Relaxed structures: I41/amd ScVO4(100) on I4/mmm XeF2(110)

1 cell of ScVO4(100) on 2 of XeF2(110), with [001] along [1-10]; the film is strained by +3.7% and −4.9% in the plane and +1.3% along its normal. The learned potential PET-MAD placed the film on the substrate, for up to three pairs of terminations. DFT then relaxed up to 6 Å on each side of the interface, with the rest of the substrate held and the rest of the film rigid, and the same atoms of each slab alone.

The interface (28 F, 48 O, 12 Sc, 12 V and 14 Xe atoms), relaxed in r2SCAN+rVV10:
114
Lattice="3.7082 4.4807 0 -5.4143 4.4807 0 0 0 53.76" pbc="T T F"
F 0.703 3.189 6.831
F -0.15 7.67 6.831
Xe -0.857 4.483 6.871
Xe 3.704 4.483 6.871
F -2.419 5.776 6.859
F 2.142 5.776 6.859
Xe 1.848 2.237 9.874
F 0.286 3.535 9.854
F -1.999 5.427 9.861
F 2.562 5.427 9.861
Xe 0.995 6.718 9.874
F -0.567 8.016 9.854
Xe 0 0 12.847
F -1.558 1.289 12.847
F -3.856 3.191 12.847
F 0.705 3.191 12.847
Xe -0.853 4.481 12.847
F -2.411 5.77 12.847
F -1.149 0.951 15.755
Xe -2.707 2.24 15.755
Xe 1.854 2.24 15.755
F -4.265 3.53 15.755
F 0.296 3.53 15.755
F -2.002 5.432 15.755
Xe 0 0 18.663
F -1.558 1.289 18.663
F -3.856 3.191 18.663
F 0.705 3.191 18.663
Xe -0.853 4.481 18.663
F -2.411 5.77 18.663
F -0.564 8.003 21.467
F 0.299 3.523 21.631
Xe 0.981 6.736 21.635
Xe 1.849 2.235 21.675
F -2.014 5.428 21.686
F 2.527 5.455 21.845
F -3.971 3.55 24.295
F 0.669 3.15 24.481
Xe -0.806 4.509 24.607
F -2.259 5.899 24.659
Xe -1.736 8.893 25.289
F 2.148 5.272 26.41
O 0.54 3.3 27.33
O -2.791 4.724 27.297
V -2.007 5.721 28.413
O -0.289 5.759 28.354
O -2.299 7.413 28.352
O 0.175 0.734 28.559
O -1.884 2.425 28.604
V -0.17 2.414 28.553
Sc 1.659 4.646 28.565
Sc -3.811 3.499 28.666
O 0.51 3.222 29.895
O -2.576 5.027 29.861
O 1.942 4.956 30.672
O -0.334 7.731 30.687
V -1.082 1.311 31.98
O 0.61 1.252 31.989
O -1.447 2.963 31.976
Sc 0.773 3.549 31.972
Sc -2.875 4.654 31.963
O -0.666 5.235 31.987
O -2.715 6.94 32.002
V -1.03 6.882 31.992
O 1.928 4.98 33.296
O -0.329 7.696 33.294
O 0.516 3.22 34.08
O -2.627 4.971 34.081
O 0.175 0.761 35.4
V -0.176 2.412 35.403
O -1.87 2.45 35.407
Sc -3.796 3.544 35.402
Sc 1.683 4.65 35.403
O -0.24 5.739 35.404
V -1.933 5.781 35.403
O -2.284 7.432 35.398
O 0.524 3.215 36.724
O -2.633 4.98 36.726
O 1.934 4.971 37.511
O -0.336 7.701 37.51
V -1.08 1.3 38.833
O 0.613 1.259 38.835
O -1.431 2.951 38.828
Sc 0.765 3.544 38.832
Sc -2.879 4.65 38.833
O -0.678 5.242 38.831
O -2.723 6.931 38.837
V -1.029 6.893 38.833
O 1.928 4.98 40.156
O -0.329 7.696 40.155
O 0.516 3.22 40.94
O -2.627 4.971 40.941
O 0.191 0.754 42.248
V -0.175 2.402 42.246
O -1.862 2.463 42.247
O -0.246 5.73 42.245
V -1.933 5.792 42.245
O -2.302 7.439 42.244
Sc -3.798 3.543 42.268
Sc 1.687 4.655 42.272
O 0.518 3.24 43.555
O -2.627 4.957 43.555
O 1.968 4.988 44.368
O -0.364 7.684 44.365
Sc 0.763 3.538 45.589
Sc -2.874 4.654 45.591
V -1.12 1.257 45.781
O 0.595 1.285 45.811
O -1.417 2.946 45.805
O -0.69 5.242 45.805
O -2.698 6.908 45.805
V -0.984 6.932 45.777
O -3.912 3.4 46.918
O 1.802 4.791 46.92

The strained slab of I41/amd ScVO4(100) alone (48 O, 12 Sc and 12 V atoms), relaxed in r2SCAN+rVV10:
72
Lattice="3.7082 4.4807 0 -5.4143 4.4807 0 0 0 33.6" pbc="T T F"
O 0.649 3.404 6.998
O -2.76 4.792 6.997
O 0.157 0.762 8.12
O -1.851 2.427 8.126
V -0.134 2.455 8.139
V -1.977 5.74 8.138
O -0.259 5.77 8.124
O -2.268 7.433 8.12
Sc -3.801 3.537 8.32
Sc 1.69 4.66 8.321
O 0.484 3.194 9.555
O -2.593 5.002 9.554
O 1.931 4.95 10.366
O -0.335 7.729 10.365
Sc 0.765 3.545 11.645
Sc -2.878 4.654 11.645
V -1.082 1.314 11.671
O 0.606 1.253 11.676
O -1.446 2.963 11.665
O -0.665 5.235 11.665
O -2.718 6.944 11.677
V -1.03 6.884 11.67
O 1.927 4.982 12.978
O -0.33 7.698 12.976
O 0.515 3.222 13.762
O -2.628 4.973 13.763
O 0.173 0.763 15.082
V -0.177 2.414 15.085
O -1.871 2.452 15.089
Sc -3.797 3.546 15.084
Sc 1.681 4.652 15.085
O -0.241 5.741 15.087
V -1.934 5.783 15.085
O -2.285 7.434 15.08
O 0.523 3.217 16.407
O -2.634 4.982 16.408
O 1.933 4.973 17.193
O -0.338 7.702 17.192
V -1.081 1.302 18.515
O 0.612 1.261 18.517
O -1.432 2.953 18.511
Sc 0.764 3.546 18.514
Sc -2.88 4.652 18.515
O -0.68 5.244 18.513
O -2.724 6.933 18.519
V -1.03 6.894 18.515
O 1.927 4.982 19.838
O -0.33 7.698 19.837
O 0.515 3.222 20.622
O -2.628 4.973 20.624
O 0.19 0.756 21.93
V -0.177 2.404 21.928
O -1.864 2.465 21.929
O -0.247 5.732 21.927
V -1.934 5.794 21.928
O -2.303 7.441 21.926
Sc -3.799 3.545 21.95
Sc 1.686 4.657 21.954
O 0.517 3.242 23.237
O -2.628 4.959 23.238
O 1.967 4.99 24.05
O -0.365 7.686 24.047
Sc 0.762 3.539 25.271
Sc -2.875 4.656 25.273
V -1.121 1.259 25.463
O 0.594 1.287 25.493
O -1.419 2.948 25.487
O -0.692 5.244 25.487
O -2.699 6.91 25.487
V -0.986 6.934 25.459
O -3.914 3.402 26.6
O 1.801 4.793 26.602
